Relaxed surfaces of IrCo (P-3m1)

Miller indices refer to the conventional cell with roughly a = 2.6 Å, c = 8.4 Å. A slab's termination, or an adsorbate's site, needn't be the most stable one. Unless it was free, the lattice is the bulk crystal's, which may come from another functional.

A (0001) slab (4 Co and 4 Ir atoms), relaxed in r2SCAN:
8
Lattice="2.6588 0 0 -1.3294 2.3026 0 0 0 28.741" pbc="T T F"
Ir 0 1.535 7.201
Co 1.329 0.768 9.243
Co 0 1.535 11.136
Ir 1.329 0.768 13.222
Ir 0 1.535 15.519
Co 1.329 0.768 17.605
Co 0 1.535 19.498
Ir 1.329 0.768 21.54
